Relaxed crystal structures

YAg3Si2O7 (P63/m), relaxed in r2SCAN:
{"group": "P6_3/m", "cell": {"a": 9.452, "c": 13.958}, "sites": [["Ag", "2b", 0, 0, 0], ["Ag", "2c", "1/3", "2/3", 0.25], ["Ag", "2d", "2/3", "1/3", 0.25], ["Ag", "12i", 0.007, 0.3211, 0.0907], ["Y", "2a", 0, 0, 0.25], ["Y", "4f", "1/3", "2/3", 0.0171], ["Si", "12i", 0.0176, 0.3489, 0.6413], ["O", "6h", 0.4197, 0.3279, 0.25], ["O", "12i", 0.0491, 0.8466, 0.1434], ["O", "12i", 0.1233, 0.6072, 0.1174], ["O", "12i", 0.1724, 0.4426, 0.5693]]}

Ge3SiO8 (P21/c), relaxed in r2SCAN:
{"group": "P2_1/c", "cell": {"a": 5.186, "b": 4.357, "c": 9.512, "beta": 95.77}, "sites": [["Si", "2a", 0, 0, 0], ["Ge", "2d", 0.5, 0, 0.5], ["Ge", "4e", 0.7549, -0.0039, 0.2502], ["O", "4e", 0.2247, 0.2925, 0.0746], ["O", "4e", 0.9749, 0.3088, 0.333], ["O", "4e", 0.7407, 0.3107, 0.5727], ["O", "4e", 0.4759, 0.3143, 0.8249]]}

AlSbSiO6 (P42nm), relaxed in r2SCAN:
{"group": "P4_2nm", "cell": {"a": 4.414, "c": 8.617}, "sites": [["Si", "2a", 0, 0, 0], ["Al", "2a", 0, 0, 0.332], ["Sb", "2a", 0, 0, 0.665], ["O", "4c", 0.2918, 0.2918, 0.9939], ["O", "4c", 0.3064, 0.3064, 0.3456], ["O", "4c", 0.3168, 0.3168, 0.6585]]}

Ge2SiO6 (P42/mnm), relaxed in r2SCAN:
{"group": "P4_2/mnm", "cell": {"a": 4.335, "c": 8.409}, "sites": [["Si", "2a", 0, 0, 0], ["Ge", "4e", 0, 0, 0.3336], ["O", "4f", 0.2972, 0.2972, 0], ["O", "8j", 0.3102, 0.3102, 0.3403]]}

ZnSiTeO6 (P42nm), relaxed in r2SCAN:
{"group": "P4_2nm", "cell": {"a": 4.493, "c": 8.738}, "sites": [["Si", "2a", 0, 0, 0], ["Zn", "2a", 0, 0, 0.3297], ["Te", "2a", 0, 0, 0.6628], ["O", "4c", 0.2866, 0.2866, 0.007], ["O", "4c", 0.3185, 0.3185, 0.3411], ["O", "4c", 0.3046, 0.3046, 0.6472]]}

Ge3SiO8 (P21/c), relaxed in HSEsol:
{"group": "P2_1/c", "cell": {"a": 5.145, "b": 4.321, "c": 9.443, "beta": 95.84}, "sites": [["Si", "2a", 0, 0, 0], ["Ge", "2d", 0.5, 0, 0.5], ["Ge", "4e", 0.7549, -0.004, 0.2502], ["O", "4e", 0.2248, 0.2926, 0.0747], ["O", "4e", 0.9749, 0.3084, 0.3328], ["O", "4e", 0.7403, 0.3102, 0.5728], ["O", "4e", 0.476, 0.314, 0.8248]]}

Si9O17 (P31), relaxed in r2SCAN:
{"group": "P3_1", "cell": {"a": 14.606, "c": 5.339}, "sites": [["Si", "3a", 0.959, 0.9201, 0.324], ["Si", "3a", 0.9428, 0.2046, 0.3242], ["Si", "3a", 0.9296, 0.547, 0.3333], ["Si", "3a", 0.26, 0.8846, 0.3204], ["Si", "3a", 0.2604, 0.2266, 0.3475], ["Si", "3a", 0.2671, 0.5561, 0.3242], ["Si", "3a", 0.5963, 0.8898, 0.33], ["Si", "3a", 0.5971, 0.2234, 0.3433], ["Si", "3a", 0.6129, 0.569, 0.3306], ["O", "3a", 0.918, 0.2881, 0.1861], ["O", "3a", 0.9146, 0.6369, 0.1948], ["O", "3a", 0.2361, 0.9736, 0.2145], ["O", "3a", 0.2468, 0.3203, 0.2255], ["O", "3a", 0.2478, 0.648, 0.2169], ["O", "3a", 0.5837, 0.9866, 0.2281], ["O", "3a", 0.5825, 0.3187, 0.2374], ["O", "3a", 0.5848, 0.6527, 0.2071], ["O", "3a", 0.8464, 0.8366, 0.462], ["O", "3a", 0.8356, 0.1127, 0.4504], ["O", "3a", 0.8182, 0.4595, 0.452], ["O", "3a", 0.1521, 0.7897, 0.4346], ["O", "3a", 0.1553, 0.1491, 0.5042], ["O", "3a", 0.1571, 0.4609, 0.4293], ["O", "3a", 0.4844, 0.7969, 0.4332], ["O", "3a", 0.4848, 0.1307, 0.4435], ["O", "3a", 0.5091, 0.4801, 0.473]]}

Ge10Si3O26 (P42/mnm), relaxed in r2SCAN:
{"group": "P4_2/mnm", "cell": {"a": 4.359, "c": 36.764}, "sites": [["Si", "2a", 0, 0, 0], ["Si", "4e", 0, 0, 0.4642], ["Ge", "4e", 0, 0, 0.0735], ["Ge", "4e", 0, 0, 0.1518], ["Ge", "4e", 0, 0, 0.2304], ["Ge", "4e", 0, 0, 0.3091], ["Ge", "4e", 0, 0, 0.3879], ["O", "4f", 0.31, 0.31, 0], ["O", "8j", 0.3112, 0.3112, 0.0722], ["O", "8j", 0.3054, 0.3054, 0.1516], ["O", "8j", 0.3053, 0.3053, 0.2303], ["O", "8j", 0.3052, 0.3052, 0.3089], ["O", "8j", 0.3058, 0.3058, 0.3875], ["O", "8j", 0.3049, 0.3049, 0.465]]}

Sb2SiO5 (Cmc21), relaxed in r2SCAN:
{"group": "Cmc2_1", "cell": {"a": 16.229, "b": 5.043, "c": 5.338}, "sites": [["Sb", "8b", 0.16, 0.1971, 0], ["Si", "4a", 0, 0.3096, 0.4288], ["O", "4a", 0, 0.4731, 0.6958], ["O", "8b", 0.0829, 0.1326, 0.4006], ["O", "8b", 0.2227, 0.0669, 0.6962]]}
